Relaxed surfaces of Zn3MgO4 (P-43m)

Miller indices refer to the conventional cell with roughly a = 4.6 Å. A slab's termination, or an adsorbate's site, needn't be the most stable one. Unless it was free, the lattice is the bulk crystal's, which may come from another functional.

A (110) slab (4 Mg, 16 O and 12 Zn atoms), relaxed in r2SCAN with the first 16 atoms held:
32
Lattice="4.5527 0 0 0 6.4385 0 0 0 25.5954" pbc="T T F"
O 1.132 0 10.395
Zn 2.276 1.61 10.387
O 1.132 3.219 10.379
Zn 2.276 4.829 10.387
Mg 0 0 11.997
O 3.42 1.602 11.997
Zn 0 3.219 11.997
O 3.42 4.837 11.997
O 1.132 0 13.599
Zn 2.276 1.61 13.607
O 1.132 3.219 13.615
Zn 2.276 4.829 13.607
Zn 0 0 15.216
O 3.42 1.618 15.216
Mg 0 3.219 15.216
O 3.42 4.821 15.216
O 1.179 0 7.156
O 1.2 3.219 7.221
Zn 2.077 1.602 7.388
Zn 2.077 4.837 7.388
Zn 0.008 0 8.73
Mg 4.547 3.219 8.748
O 3.444 1.61 8.777
O 3.444 4.828 8.777
O 1.148 0 16.843
O 1.13 3.219 16.835
Zn 2.276 1.611 16.863
Zn 2.276 4.827 16.863
Zn 4.271 3.219 18.208
Mg 4.44 0 18.304
O 3.447 1.582 18.43
O 3.447 4.857 18.43

A (100) slab (3 Mg, 12 O and 9 Zn atoms), relaxed in r2SCAN:
24
Lattice="4.5527 0 0 0 4.5527 0 0 0 27.9781" pbc="T T F"
Zn 2.276 0 7.769
O 3.478 1.184 8.29
O 1.075 3.368 8.29
Mg 0 0 9.438
Zn 2.276 2.276 9.423
O 1.141 1.127 10.57
O 3.412 3.426 10.57
Zn 2.276 0 11.724
Zn 0 2.276 11.703
O 3.424 1.136 12.857
O 1.128 3.416 12.857
Mg 0 0 13.989
Zn 2.276 2.276 13.989
O 1.136 1.128 15.121
O 3.416 3.424 15.121
Zn 2.276 0 16.276
Zn 0 2.276 16.254
O 3.426 1.141 17.408
O 1.127 3.412 17.408
Mg 0 0 18.54
Zn 2.276 2.276 18.555
O 1.184 1.075 19.688
O 3.368 3.478 19.688
Zn 0 2.276 20.209

A (331) slab (10 Mg, 40 O and 30 Zn atoms), relaxed in r2SCAN with the first 32 atoms held:
80
Lattice="6.4385 0 0 3.2193 14.0324 0 0 0 23.9904" pbc="T T F"
O 1.618 7.022 10.304
O 4.821 7.022 10.304
O 3.219 14.025 10.309
O 6.439 14.029 10.293
Zn 1.61 1.108 10.564
Zn 4.829 1.108 10.564
Mg 3.219 8.124 10.564
Zn 6.439 8.124 10.564
O 3.219 4.428 11.338
O 4.821 11.453 11.348
O 8.056 11.453 11.348
O 6.439 4.424 11.354
Zn 1.61 5.539 11.608
Zn 4.829 5.539 11.608
Mg 3.219 12.555 11.608
Zn 6.439 12.555 11.608
O 1.602 1.852 12.393
O 4.837 1.852 12.393
O 3.219 8.859 12.382
O 6.439 8.855 12.398
Zn 3.219 2.954 12.653
Mg 6.439 2.954 12.653
Zn 4.829 9.97 12.653
Zn 8.048 9.97 12.653
O 1.602 6.283 13.437
O 4.837 6.283 13.437
O 3.219 13.29 13.427
O 6.439 13.286 13.442
Zn 1.61 0.369 13.697
Zn 4.829 0.369 13.697
Zn 3.219 7.385 13.697
Mg 6.439 7.385 13.697
O 6.439 0.845 7.225
O 4.858 7.904 7.249
O 8.019 7.904 7.249
O 3.219 0.88 7.296
Zn 3.219 8.608 7.63
Mg 6.439 8.834 7.558
Zn 1.594 1.636 7.659
Zn 4.845 1.636 7.659
O 6.439 5.242 8.259
O 3.219 5.265 8.29
Zn 1.607 6.257 8.262
Zn 4.831 6.257 8.262
O 4.835 12.228 8.265
O 8.042 12.228 8.265
Zn 3.219 13.205 8.261
Mg 6.439 13.258 8.347
O 1.612 2.648 9.343
O 4.827 2.648 9.343
O 3.219 9.627 9.335
O 6.439 9.65 9.326
Mg 3.219 3.766 9.449
Zn 6.439 3.772 9.426
Zn 4.814 10.763 9.425
Zn 8.063 10.763 9.425
O 3.219 3.684 14.539
O 6.439 3.684 14.511
O 4.831 10.705 14.561
O 8.046 10.705 14.561
Zn 1.623 4.807 14.72
Zn 4.816 4.807 14.72
Zn 3.219 11.816 14.746
Mg 6.439 11.799 14.728
Zn 6.439 2.12 15.546
O 6.439 8.069 15.639
Zn 4.831 9.122 15.561
Zn 8.046 9.122 15.561
O 1.618 1.142 15.719
O 4.82 1.142 15.719
Mg 3.219 2.186 15.679
O 3.219 8.119 15.749
O 6.439 12.551 16.547
O 1.636 5.463 16.598
O 4.803 5.463 16.598
Zn 6.439 6.291 16.594
O 3.219 12.519 16.614
Zn 4.821 13.426 16.602
Zn 8.056 13.426 16.602
Mg 3.219 6.434 16.706

A (211) slab (6 Mg, 24 O and 18 Zn atoms), relaxed in r2SCAN with the first 16 atoms held:
48
Lattice="6.4385 0 0 0 7.8855 0 0 0 24.5564" pbc="T T F"
Zn 0 0 10.887
Mg 3.219 0 10.887
O 0 1.975 10.877
O 3.219 1.962 10.887
Zn 1.61 2.629 11.816
Zn 4.829 2.629 11.816
O 1.602 4.603 11.821
O 4.837 4.603 11.821
Mg 0 5.257 12.745
Zn 3.219 5.257 12.745
O 0 7.219 12.745
O 3.219 7.232 12.736
Zn 1.61 0 13.675
Zn 4.829 0 13.675
O 1.618 1.975 13.679
O 4.821 1.975 13.679
O 0 7.65 6.887
O 3.219 7.651 6.86
Zn 1.632 0.751 7.065
Zn 4.807 0.751 7.065
O 1.591 2.297 8.059
O 4.848 2.297 8.059
Zn 0 6.473 8.258
Mg 3.219 6.638 8.436
Zn 3.219 2.746 8.862
Mg 0 2.756 8.94
O 3.219 4.775 8.99
O 0 4.773 9.053
O 1.662 7.149 9.813
O 4.776 7.149 9.813
Zn 1.641 5.123 10.02
Zn 4.797 5.123 10.02
Zn 0 2.621 14.645
Mg 3.219 2.657 14.606
O 0 4.627 14.603
O 3.219 4.626 14.605
Zn 1.614 5.252 15.595
Zn 4.824 5.252 15.595
O 1.603 7.235 15.579
O 4.836 7.235 15.579
Zn 3.219 0.207 16.193
Mg 0 0.129 16.337
O 3.219 2.013 16.44
O 0 1.969 16.471
Zn 0 3.608 17.371
Zn 3.219 3.63 17.409
O 1.605 4.6 17.422
O 4.834 4.6 17.422

A (110) slab (8 Mg, 32 O and 24 Zn atoms), relaxed in r2SCAN:
64
Lattice="6.4385 0 0 0 9.1054 0 0 0 27.2131" pbc="T T F"
O 0 7.914 7.162
O 3.219 7.868 7.218
Zn 1.594 7.069 7.424
Zn 4.844 7.069 7.424
Mg 3.219 0.137 8.632
Zn 0 0.22 8.566
O 1.625 5.551 8.692
O 4.814 5.551 8.692
O 1.622 1.166 8.8
O 4.817 1.166 8.8
Mg 3.219 4.524 8.948
Zn 0 4.67 9.103
O 0 7.926 10.324
O 3.219 7.962 10.289
Zn 1.607 2.196 10.376
Zn 4.831 2.196 10.376
Zn 1.616 6.871 10.398
Zn 4.823 6.871 10.398
O 0 3.393 10.482
O 3.219 3.375 10.452
Mg 0 9.072 11.93
Zn 3.219 9.091 11.924
O 1.598 1.1 12.035
O 4.84 1.1 12.035
O 1.604 5.658 11.956
O 4.834 5.658 11.956
Mg 0 4.527 12.084
Zn 3.219 4.516 12.06
O 0 7.941 13.549
O 3.219 7.942 13.548
Zn 1.607 2.247 13.625
Zn 4.832 2.247 13.625
Zn 1.612 6.799 13.588
Zn 4.826 6.799 13.588
O 0 3.389 13.665
O 3.219 3.388 13.664
Mg 3.219 9.08 15.129
O 1.621 5.652 15.178
O 4.817 5.652 15.178
Zn 0 9.069 15.153
O 1.615 1.105 15.257
O 4.824 1.105 15.257
Zn 0 4.539 15.29
Mg 3.219 4.519 15.283
O 3.219 7.945 16.731
Zn 1.604 2.318 16.815
Zn 4.835 2.318 16.815
Zn 1.612 6.748 16.837
Zn 4.826 6.748 16.837
O 0 7.928 16.761
O 0 3.409 16.924
O 3.219 3.373 16.889
Zn 3.219 0.117 18.11
Mg 0 9.077 18.265
O 1.597 5.719 18.413
O 4.841 5.719 18.413
O 1.594 0.998 18.521
O 4.844 0.998 18.521
Mg 0 4.69 18.581
Zn 3.219 4.772 18.648
Zn 1.625 2.516 19.789
Zn 4.813 2.516 19.789
O 0 3.315 19.995
O 3.219 3.361 20.051
